Relaxed structures: P21/m ZrSe3(101) on Pnnm InS(100)

3 cells of ZrSe3(101) on 3 of InS(100), with [010] along [01-1]; the film is strained by +1.5% and −4.1% in the plane and +1.5% along its normal. The learned potential PET-MAD placed the film on the substrate, for up to three pairs of terminations. DFT then relaxed up to 6 Å on each side of the interface, with the rest of the substrate held and the rest of the film rigid, and the same atoms of each slab alone.

The interface (60 In, 60 S, 90 Se and 30 Zr atoms), relaxed in r2SCAN+rVV10:
240
Lattice="3.9544 10.6999 0 -11.8632 0 0 0 0 61.44" pbc="T T F"
S -7.904 6.6 6.75
S -3.95 6.6 6.75
S 0.004 6.6 6.75
In -5.927 6.918 8.083
In -1.973 6.918 8.083
In 1.982 6.918 8.083
S -5.928 9.19 9.235
S -1.973 9.19 9.235
S 1.981 9.19 9.235
In -9.892 4.712 9.949
In -5.937 4.712 9.949
In -1.983 4.712 9.949
In -7.905 9.355 10.792
In -3.951 9.355 10.792
In 0.004 9.355 10.792
S -7.915 3.404 10.953
S -3.96 3.404 10.953
S -0.006 3.404 10.953
S -7.904 6.921 11.61
S -3.949 6.921 11.61
S 0.005 6.921 11.61
In -7.91 1.146 12.089
In -3.955 1.146 12.089
In -0.001 1.146 12.089
In -5.926 6.64 13.222
In -1.972 6.64 13.222
In 1.982 6.64 13.222
S -9.886 1.636 13.651
S -5.932 1.636 13.651
S -1.977 1.636 13.651
S -5.932 9.064 13.82
S -1.977 9.064 13.82
S 1.977 9.064 13.82
In -9.886 4.075 14.296
In -5.932 4.075 14.296
In -1.977 4.075 14.296
In -7.909 9.425 15.42
In -3.954 9.425 15.42
In 0 9.425 15.42
S -7.909 3.714 15.895
S -3.954 3.714 15.895
S 0 3.714 15.895
S -7.909 6.986 16.064
S -3.954 6.986 16.064
S 0 6.986 16.064
In -7.909 1.275 16.54
In -3.954 1.275 16.54
In 0 1.275 16.54
In -5.932 6.625 17.663
In -1.977 6.625 17.663
In 1.977 6.625 17.663
S -9.886 1.636 18.139
S -5.932 1.636 18.139
S -1.977 1.636 18.139
S -5.932 9.064 18.308
S -1.977 9.064 18.308
S 1.977 9.064 18.308
In -9.886 4.075 18.784
In -5.932 4.075 18.784
In -1.977 4.075 18.784
In -7.909 9.425 19.907
In -3.954 9.425 19.907
In 0 9.425 19.907
S -7.909 3.714 20.383
S -3.954 3.714 20.383
S 0 3.714 20.383
S -7.909 6.986 20.552
S -3.954 6.986 20.552
S 0 6.986 20.552
In -7.909 1.275 21.027
In -3.954 1.275 21.027
In 0 1.275 21.027
In -5.932 6.625 22.151
In -1.977 6.625 22.151
In 1.977 6.625 22.151
S -9.886 1.636 22.627
S -5.932 1.636 22.627
S -1.977 1.636 22.627
S -5.932 9.064 22.796
S -1.977 9.064 22.796
S 1.977 9.064 22.796
In -9.886 4.075 23.271
In -5.932 4.075 23.271
In -1.977 4.075 23.271
In -7.909 9.425 24.395
In -3.954 9.425 24.395
In 0 9.425 24.395
S -7.909 3.72 24.845
S -3.953 3.711 24.843
S 0.002 3.721 24.844
S -7.905 7.011 25.096
S -3.987 7.009 25.09
S 0 7.026 25.136
In -7.89 1.297 25.497
In -3.949 1.283 25.524
In -0.015 1.3 25.507
In -5.941 6.438 26.624
In 2.002 6.497 26.681
In -2.008 6.606 26.702
S -9.883 1.548 27.082
S -5.924 1.608 27.113
S -1.977 1.631 27.101
S -2.073 8.855 27.735
In -9.929 3.991 27.912
In -1.929 4.067 27.899
In -5.939 3.992 27.965
S 1.875 8.488 28.116
S -6.011 8.374 28.238
In -8.03 9.781 28.787
In -4.089 9.907 28.752
In -0.078 10.403 28.982
S -0.029 3.725 29.507
S -7.944 3.894 29.482
S -3.905 4.16 29.504
In 0.049 1.343 30.446
In -8.062 1.54 30.362
S -5.759 0.955 30.998
In -3.777 2.376 31.238
S -1.996 0.729 31.744
S -9.916 1.5 31.933
Se -6.768 2.432 33.438
Se -5.352 6.039 33.421
Se -3.903 9.547 33.422
Se -1.866 6.803 33.538
Se -3.319 3.358 33.626
Se -0.617 10.338 33.662
Se 2.708 9.148 34.345
Se 0.135 2.159 34.417
Se 1.414 5.654 34.467
Zr -2.396 0.926 34.59
Zr -1.12 4.596 34.8
Zr 0.148 8.114 34.806
Zr -6.688 0.451 35.334
Zr -5.442 4.037 35.332
Zr -4.026 7.58 35.301
Se -5.27 10.062 35.262
Se -6.584 6.543 35.353
Se -7.912 2.948 35.455
Se -4.491 1.691 36.426
Se -1.06 2.417 36.446
Se -3.204 5.246 36.476
Se -1.876 8.81 36.51
Se 1.767 9.607 36.454
Se 0.38 5.998 36.557
Se -9.475 3.377 37.925
Se -8.145 6.942 37.935
Se -6.816 10.514 37.934
Se -7.34 0.672 38.127
Se -6.022 4.245 38.127
Se -4.704 7.811 38.114
Se -2.644 2.986 39.224
Se -1.326 6.553 39.224
Se -0.008 10.119 39.224
Zr -5.167 1.915 39.26
Zr -3.848 5.482 39.26
Zr -2.53 9.049 39.26
Se -0.172 0.331 39.848
Zr -9.514 1.39 39.805
Se 1.146 3.897 39.848
Zr -8.196 4.957 39.805
Se 2.464 7.464 39.848
Zr -6.878 8.523 39.805
Se -7.347 2.632 40.951
Se -6.028 6.199 40.951
Se -4.71 9.766 40.951
Se -3.891 3.516 41.146
Se -2.573 7.083 41.146
Se -1.255 10.649 41.146
Se -1.772 0.752 42.418
Se -0.454 4.319 42.418
Se 0.864 7.886 42.418
Se -10.172 1.637 42.611
Se -8.854 5.203 42.611
Se -7.536 8.77 42.611
Se -6.802 0.38 43.722
Se -5.484 3.947 43.722
Se -4.166 7.513 43.722
Zr -8.006 2.876 43.758
Zr -6.688 6.442 43.758
Zr -5.37 10.009 43.758
Se -3.012 1.291 44.346
Zr -0.491 2.35 44.303
Se -1.694 4.858 44.346
Zr 0.827 5.917 44.303
Se -0.376 8.424 44.346
Zr 2.145 9.484 44.303
Se -11.505 0.026 45.448
Se -10.186 3.593 45.448
Se -8.868 7.16 45.448
Se -8.049 0.91 45.643
Se -6.731 4.477 45.643
Se -5.413 8.043 45.643
Se -4.612 1.713 46.916
Se -3.294 5.279 46.916
Se -1.976 8.846 46.916
Se -1.149 2.597 47.109
Se 0.17 6.164 47.109
Se 1.488 9.73 47.109
Se -9.642 1.341 48.219
Se -8.324 4.907 48.219
Se -7.005 8.474 48.219
Zr -0.301 0.27 48.255
Zr 1.017 3.836 48.255
Zr 2.335 7.403 48.255
Se -5.852 2.252 48.843
Zr -3.331 3.311 48.8
Se -4.534 5.818 48.843
Zr -2.013 6.878 48.8
Se -3.216 9.385 48.843
Zr -0.695 10.444 48.8
Se -2.475 0.987 49.942
Se -1.157 4.554 49.942
Se 0.161 8.12 49.942
Se -10.902 1.847 50.122
Se -9.584 5.414 50.122
Se -8.265 8.981 50.122
Se -7.554 2.789 51.499
Se -6.236 6.356 51.499
Se -4.918 9.923 51.499
Se -3.972 3.547 51.58
Se -2.654 7.114 51.58
Se -1.336 10.681 51.58
Zr -3.159 1.222 52.796
Se -0.62 2.316 52.775
Zr -1.841 4.788 52.796
Se 0.698 5.882 52.775
Zr -0.522 8.355 52.796
Se 2.016 9.449 52.775
Zr -7.328 0.691 53.246
Zr -6.01 4.258 53.246
Zr -4.691 7.824 53.246
Se -8.565 3.165 53.592
Se -7.247 6.732 53.592
Se -5.929 10.298 53.592
Se -5.333 1.986 54.495
Se -4.015 5.553 54.495
Se -2.697 9.12 54.495
Se -1.908 2.785 54.678
Se -0.59 6.352 54.678
Se 0.728 9.919 54.678

The strained slab of P21/m ZrSe3(101) alone (90 Se and 30 Zr atoms), relaxed in r2SCAN+rVV10:
120
Lattice="3.9544 10.6999 0 -11.8632 0 0 0 0 34.56" pbc="T T F"
Se -6.583 2.447 6.647
Se -5.264 6.014 6.646
Se -3.946 9.581 6.647
Se -3.195 3.252 6.795
Se -1.877 6.818 6.795
Se -0.559 10.385 6.795
Se 0.048 2.066 7.678
Se 1.366 5.632 7.678
Se 2.684 9.199 7.678
Zr -2.507 0.977 8.033
Zr -1.19 4.543 8.033
Zr 0.129 8.11 8.033
Zr -6.653 0.448 8.53
Zr -5.335 4.015 8.53
Zr -4.017 7.582 8.53
Se -7.87 2.926 8.552
Se -6.552 6.492 8.551
Se -5.234 10.059 8.551
Se -4.51 1.686 9.738
Se -3.191 5.252 9.738
Se -1.873 8.819 9.738
Se -0.944 2.439 9.777
Se 0.374 6.006 9.777
Se 1.691 9.572 9.777
Se -9.451 3.376 11.178
Se -8.133 6.943 11.178
Se -6.815 10.509 11.178
Se -7.334 0.676 11.356
Se -6.016 4.242 11.356
Se -4.698 7.809 11.356
Zr -5.16 1.916 12.503
Se -2.637 2.986 12.468
Zr -3.842 5.482 12.503
Se -1.319 6.553 12.468
Zr -2.523 9.049 12.503
Se -0.001 10.12 12.468
Zr -9.508 1.39 13.048
Zr -8.19 4.957 13.048
Zr -6.871 8.523 13.048
Se -0.165 0.331 13.091
Se 1.153 3.898 13.091
Se 2.471 7.464 13.091
Se -7.34 2.633 14.194
Se -6.022 6.199 14.194
Se -4.704 9.766 14.194
Se -3.885 3.517 14.389
Se -2.566 7.083 14.389
Se -1.248 10.65 14.389
Se -1.765 0.753 15.661
Se -0.447 4.319 15.661
Se 0.871 7.886 15.661
Se -10.165 1.637 15.854
Se -8.847 5.204 15.854
Se -7.529 8.77 15.854
Se -6.795 0.38 16.965
Zr -8 2.876 17.001
Se -5.477 3.947 16.965
Zr -6.681 6.443 17.001
Se -4.159 7.513 16.965
Zr -5.363 10.009 17.001
Zr -0.484 2.351 17.546
Zr 0.834 5.917 17.546
Zr 2.152 9.484 17.546
Se -3.005 1.292 17.589
Se -1.687 4.858 17.589
Se -0.369 8.425 17.589
Se -11.498 0.027 18.691
Se -10.18 3.593 18.691
Se -8.862 7.16 18.691
Se -8.043 0.91 18.886
Se -6.724 4.477 18.886
Se -5.406 8.044 18.886
Se -4.605 1.713 20.159
Se -3.287 5.28 20.159
Se -1.969 8.847 20.159
Se -1.142 2.598 20.352
Se 0.176 6.164 20.352
Se 1.494 9.731 20.352
Zr -0.294 0.27 21.498
Se -9.635 1.341 21.463
Zr 1.024 3.837 21.498
Se -8.317 4.907 21.463
Zr 2.342 7.403 21.498
Se -6.999 8.474 21.463
Zr -3.324 3.311 22.044
Zr -2.006 6.878 22.044
Zr -0.688 10.444 22.044
Se -5.845 2.252 22.086
Se -4.527 5.819 22.086
Se -3.209 9.385 22.086
Se -2.469 0.987 23.185
Se -1.151 4.554 23.185
Se 0.168 8.121 23.185
Se -10.895 1.848 23.365
Se -9.577 5.414 23.365
Se -8.259 8.981 23.365
Se -7.547 2.79 24.742
Se -6.229 6.356 24.742
Se -4.911 9.923 24.742
Se -3.966 3.548 24.823
Se -2.647 7.115 24.823
Se -1.329 10.681 24.823
Zr -3.152 1.222 26.039
Se -0.613 2.316 26.018
Zr -1.834 4.788 26.039
Se 0.705 5.883 26.018
Zr -0.516 8.355 26.039
Se 2.023 9.449 26.018
Zr -7.321 0.691 26.489
Zr -6.003 4.258 26.489
Zr -4.685 7.825 26.489
Se -8.558 3.165 26.835
Se -7.24 6.732 26.835
Se -5.922 10.299 26.835
Se -5.326 1.987 27.738
Se -4.008 5.553 27.738
Se -2.69 9.12 27.738
Se -1.901 2.786 27.922
Se -0.583 6.352 27.922
Se 0.735 9.919 27.922

The interface (60 In, 60 S, 90 Se and 30 Zr atoms), relaxed in r2SCAN+rVV10:
240
Lattice="3.9544 10.6999 0 -11.8632 0 0 0 0 67.2" pbc="T T F"
S -7.904 6.6 7.275
S -3.95 6.6 7.275
S 0.004 6.6 7.275
In -5.927 6.918 8.608
In -1.973 6.918 8.608
In 1.982 6.918 8.608
S -5.928 9.19 9.76
S -1.973 9.19 9.76
S 1.981 9.19 9.76
In -9.892 4.712 10.474
In -5.937 4.712 10.474
In -1.983 4.712 10.474
In -7.905 9.355 11.317
In -3.951 9.355 11.317
In 0.004 9.355 11.317
S -7.915 3.404 11.478
S -3.96 3.404 11.478
S -0.006 3.404 11.478
S -7.904 6.921 12.135
S -3.949 6.921 12.135
S 0.005 6.921 12.135
In -7.91 1.146 12.614
In -3.955 1.146 12.614
In -0.001 1.146 12.614
In -5.926 6.64 13.747
In -1.972 6.64 13.747
In 1.982 6.64 13.747
S -9.886 1.636 14.176
S -5.932 1.636 14.176
S -1.977 1.636 14.176
S -5.932 9.064 14.345
S -1.977 9.064 14.345
S 1.977 9.064 14.345
In -9.886 4.075 14.821
In -5.932 4.075 14.821
In -1.977 4.075 14.821
In -7.909 9.425 15.945
In -3.954 9.425 15.945
In 0 9.425 15.945
S -7.909 3.714 16.42
S -3.954 3.714 16.42
S 0 3.714 16.42
S -7.909 6.986 16.589
S -3.954 6.986 16.589
S 0 6.986 16.589
In -7.909 1.275 17.065
In -3.954 1.275 17.065
In 0 1.275 17.065
In -5.932 6.625 18.188
In -1.977 6.625 18.188
In 1.977 6.625 18.188
S -9.886 1.636 18.664
S -5.932 1.636 18.664
S -1.977 1.636 18.664
S -5.932 9.064 18.833
S -1.977 9.064 18.833
S 1.977 9.064 18.833
In -9.886 4.075 19.309
In -5.932 4.075 19.309
In -1.977 4.075 19.309
In -7.909 9.425 20.432
In -3.954 9.425 20.432
In 0 9.425 20.432
S -7.909 3.714 20.908
S -3.954 3.714 20.908
S 0 3.714 20.908
S -7.909 6.986 21.077
S -3.954 6.986 21.077
S 0 6.986 21.077
In -7.909 1.275 21.552
In -3.954 1.275 21.552
In 0 1.275 21.552
In -5.932 6.625 22.676
In -1.977 6.625 22.676
In 1.977 6.625 22.676
S -9.886 1.636 23.152
S -5.932 1.636 23.152
S -1.977 1.636 23.152
S -5.932 9.064 23.321
S -1.977 9.064 23.321
S 1.977 9.064 23.321
In -9.886 4.075 23.796
In -5.932 4.075 23.796
In -1.977 4.075 23.796
In -7.909 9.425 24.92
In -3.954 9.425 24.92
In 0 9.425 24.92
S -7.907 3.718 25.379
S -3.955 3.718 25.375
S 0.001 3.724 25.376
S -3.954 7.017 25.645
S -0.017 7.018 25.645
S -7.899 7.016 25.654
In -7.905 1.292 26.037
In -3.951 1.292 26.026
In 0.001 1.298 26.019
In -5.92 6.473 27.204
In -1.987 6.489 27.201
In 1.969 6.526 27.203
S -9.887 1.599 27.62
S -5.925 1.572 27.633
S -1.974 1.597 27.619
S 1.955 8.81 28.277
In -9.891 4.019 28.479
In -5.913 3.983 28.512
In -1.983 3.998 28.485
S -5.925 8.646 28.484
S -1.999 8.62 28.546
In -7.901 10.05 29.273
In -0.039 10.042 29.342
In -3.966 10.008 29.393
S -7.919 3.846 30.007
S -0.005 3.841 30.028
S -3.932 3.818 30.054
In 0.063 1.536 31.107
In -3.985 1.534 31.2
In -7.931 1.569 31.187
S -1.926 0.948 32.351
S -9.899 1.385 32.557
S -5.965 1.487 32.553
Se -3.243 2.58 34.54
Se -1.725 6.073 34.504
Se -0.297 9.607 34.511
Se -1.997 10.236 36.013
Se -3.33 6.694 36.109
Se -4.696 3.155 36.321
Zr -3.479 0.67 36.535
Zr -2.175 4.206 36.544
Zr -0.807 7.763 36.541
Se -1.253 1.861 37.441
Se 0.055 5.417 37.475
Se 1.37 9.011 37.494
Se -7.7 0.114 38.851
Se -6.449 3.705 38.864
Se -5.076 7.251 38.857
Se -4.302 0.942 39.114
Se -2.972 4.527 39.122
Se -1.657 8.087 39.105
Zr -2.077 2.175 40.187
Se 0.435 3.268 40.17
Zr -0.749 5.744 40.195
Se 1.764 6.834 40.177
Zr 0.569 9.306 40.197
Se 3.076 10.409 40.171
Se -9.007 0.593 40.742
Zr -6.476 1.689 40.761
Se -7.681 4.158 40.814
Zr -5.158 5.255 40.764
Se -6.368 7.728 40.758
Zr -3.834 8.821 40.759
Se -4.29 2.901 41.886
Se -2.972 6.468 41.886
Se -1.654 10.034 41.886
Se -2.153 0.218 42.081
Se -0.835 3.785 42.081
Se 0.483 7.351 42.081
Se -10.579 1.021 43.354
Se -9.261 4.588 43.354
Se -7.943 8.154 43.354
Se -7.116 1.905 43.546
Se -5.798 5.472 43.546
Se -4.479 9.039 43.546
Se -3.746 0.649 44.657
Zr -4.95 3.145 44.693
Se -2.428 4.215 44.657
Zr -3.632 6.711 44.693
Se -1.109 7.782 44.657
Zr -2.314 10.278 44.693
Zr -9.298 2.619 45.238
Zr -7.98 6.186 45.238
Zr -6.662 9.752 45.238
Se 0.044 1.56 45.281
Se 1.362 5.127 45.281
Se 2.68 8.693 45.281
Se -8.448 0.295 46.384
Se -7.13 3.862 46.384
Se -5.812 7.428 46.384
Se -4.993 1.179 46.579
Se -3.675 4.745 46.579
Se -2.357 8.312 46.579
Se -1.556 1.982 47.851
Se -0.237 5.548 47.851
Se 1.081 9.115 47.851
Se -9.956 2.866 48.044
Se -8.637 6.433 48.044
Se -7.319 9.999 48.044
Zr -9.108 0.538 49.191
Se -6.586 1.609 49.155
Zr -7.79 4.105 49.191
Se -5.267 5.176 49.155
Zr -6.472 7.672 49.191
Se -3.949 8.742 49.155
Zr -1.593 0.013 49.736
Zr -0.275 3.579 49.736
Zr 1.043 7.146 49.736
Se -2.796 2.52 49.779
Se -1.477 6.087 49.779
Se -0.159 9.654 49.779
Se -11.288 1.256 50.881
Se -9.97 4.822 50.881
Se -8.652 8.389 50.881
Se -7.833 2.139 51.076
Se -6.515 5.706 51.076
Se -5.197 9.273 51.076
Se -4.395 2.942 52.349
Se -3.077 6.509 52.349
Se -1.759 10.075 52.349
Se -2.25 0.26 52.541
Se -0.932 3.826 52.541
Se 0.386 7.393 52.541
Zr -0.076 1.478 53.679
Se -9.399 2.577 53.681
Zr 1.243 5.044 53.679
Se -8.08 6.144 53.681
Zr 2.561 8.611 53.679
Se -6.762 9.71 53.681
Zr -4.497 0.991 54.23
Se -5.695 3.465 54.235
Zr -3.179 4.558 54.23
Se -4.377 7.031 54.235
Zr -1.861 8.124 54.23
Se -3.059 10.598 54.235
Se -2.279 2.218 55.314
Se -0.96 5.785 55.314
Se 0.358 9.351 55.314
Se -10.688 3.037 55.578
Se -9.37 6.604 55.578
Se -8.052 10.17 55.578
Se -5.285 1.302 56.962
Se -3.967 4.868 56.962
Se -2.649 8.435 56.962
Zr -3.088 2.517 57.909
Zr -1.77 6.084 57.909
Zr -0.452 9.65 57.909
Se -1.896 0.052 58.295
Se -0.578 3.618 58.295
Se 0.741 7.185 58.295
Se -3.497 0.635 59.924
Se -2.179 4.201 59.924
Se -0.861 7.768 59.924

The strained slab of P21/m ZrSe3(101) alone (90 Se and 30 Zr atoms), relaxed in r2SCAN+rVV10:
120
Lattice="3.9544 10.6999 0 -11.8632 0 0 0 0 40.32" pbc="T T F"
Se -3.078 2.513 7.456
Se -1.756 6.078 7.456
Se -0.434 9.643 7.456
Se -4.66 3.107 9.09
Se -3.341 6.674 9.087
Se -2.022 10.24 9.084
Zr -3.468 0.631 9.482
Zr -2.151 4.198 9.482
Zr -0.831 7.764 9.482
Se -1.263 1.85 10.418
Se 0.055 5.416 10.419
Se 1.373 8.983 10.42
Se -7.722 0.108 11.804
Se -6.406 3.676 11.805
Se -5.087 7.242 11.804
Se -4.297 0.939 12.057
Se -2.979 4.506 12.057
Se -1.661 8.072 12.057
Zr -2.074 2.163 13.14
Se 0.439 3.259 13.123
Zr -0.756 5.73 13.14
Se 1.757 6.825 13.123
Zr 0.563 9.296 13.14
Se 3.075 10.392 13.123
Se -9.006 0.582 13.712
Zr -6.476 1.676 13.708
Se -7.688 4.149 13.714
Zr -5.158 5.243 13.708
Se -6.37 7.715 13.713
Zr -3.84 8.809 13.708
Se -4.294 2.889 14.833
Se -2.976 6.456 14.833
Se -1.658 10.023 14.833
Se -2.157 0.206 15.028
Se -0.839 3.773 15.028
Se 0.479 7.34 15.028
Se -10.583 1.009 16.3
Se -9.264 4.576 16.3
Se -7.946 8.143 16.3
Se -7.119 1.893 16.493
Se -5.801 5.46 16.493
Se -4.483 9.027 16.493
Se -3.749 0.637 17.604
Zr -4.954 3.133 17.64
Se -2.431 4.204 17.604
Zr -3.636 6.699 17.64
Se -1.113 7.77 17.604
Zr -2.318 10.266 17.64
Se 0.041 1.548 18.228
Zr -9.302 2.607 18.185
Se 1.359 5.115 18.228
Zr -7.984 6.174 18.185
Se 2.677 8.681 18.228
Zr -6.665 9.741 18.185
Se -8.452 0.283 19.33
Se -7.134 3.85 19.33
Se -5.816 7.417 19.33
Se -4.997 1.167 19.525
Se -3.679 4.734 19.525
Se -2.36 8.3 19.525
Se -1.559 1.97 20.798
Se -0.241 5.536 20.798
Se 1.077 9.103 20.798
Se -9.959 2.854 20.991
Se -8.641 6.421 20.991
Se -7.323 9.987 20.991
Zr -9.112 0.527 22.137
Se -6.589 1.597 22.102
Zr -7.794 4.093 22.137
Se -5.271 5.164 22.102
Zr -6.476 7.66 22.137
Se -3.953 8.731 22.102
Zr -1.597 0.001 22.683
Se -2.799 2.509 22.725
Zr -0.278 3.568 22.683
Se -1.481 6.075 22.725
Zr 1.04 7.134 22.683
Se -0.163 9.642 22.725
Se -11.292 1.244 23.828
Se -9.974 4.81 23.828
Se -8.656 8.377 23.828
Se -7.836 2.127 24.023
Se -6.518 5.694 24.023
Se -5.2 9.261 24.023
Se -4.399 2.93 25.295
Se -3.081 6.497 25.295
Se -1.763 10.063 25.295
Se -2.254 0.248 25.488
Se -0.936 3.815 25.488
Se 0.382 7.381 25.488
Zr -0.079 1.466 26.626
Se -9.402 2.565 26.628
Zr 1.239 5.032 26.626
Se -8.084 6.132 26.628
Zr 2.557 8.599 26.626
Se -6.766 9.698 26.628
Zr -4.5 0.979 27.177
Se -5.699 3.453 27.182
Zr -3.182 4.546 27.177
Se -4.38 7.019 27.182
Zr -1.864 8.113 27.177
Se -3.062 10.586 27.182
Se -2.282 2.206 28.261
Se -0.964 5.773 28.261
Se 0.354 9.339 28.261
Se -10.692 3.025 28.525
Se -9.374 6.592 28.525
Se -8.056 10.159 28.525
Se -5.289 1.29 29.909
Se -3.971 4.856 29.909
Se -2.653 8.423 29.909
Zr -3.092 2.505 30.855
Zr -1.773 6.072 30.855
Zr -0.455 9.639 30.855
Se -1.899 0.04 31.242
Se -0.581 3.607 31.242
Se 0.737 7.173 31.242
Se -3.501 0.623 32.871
Se -2.183 4.189 32.871
Se -0.864 7.756 32.871
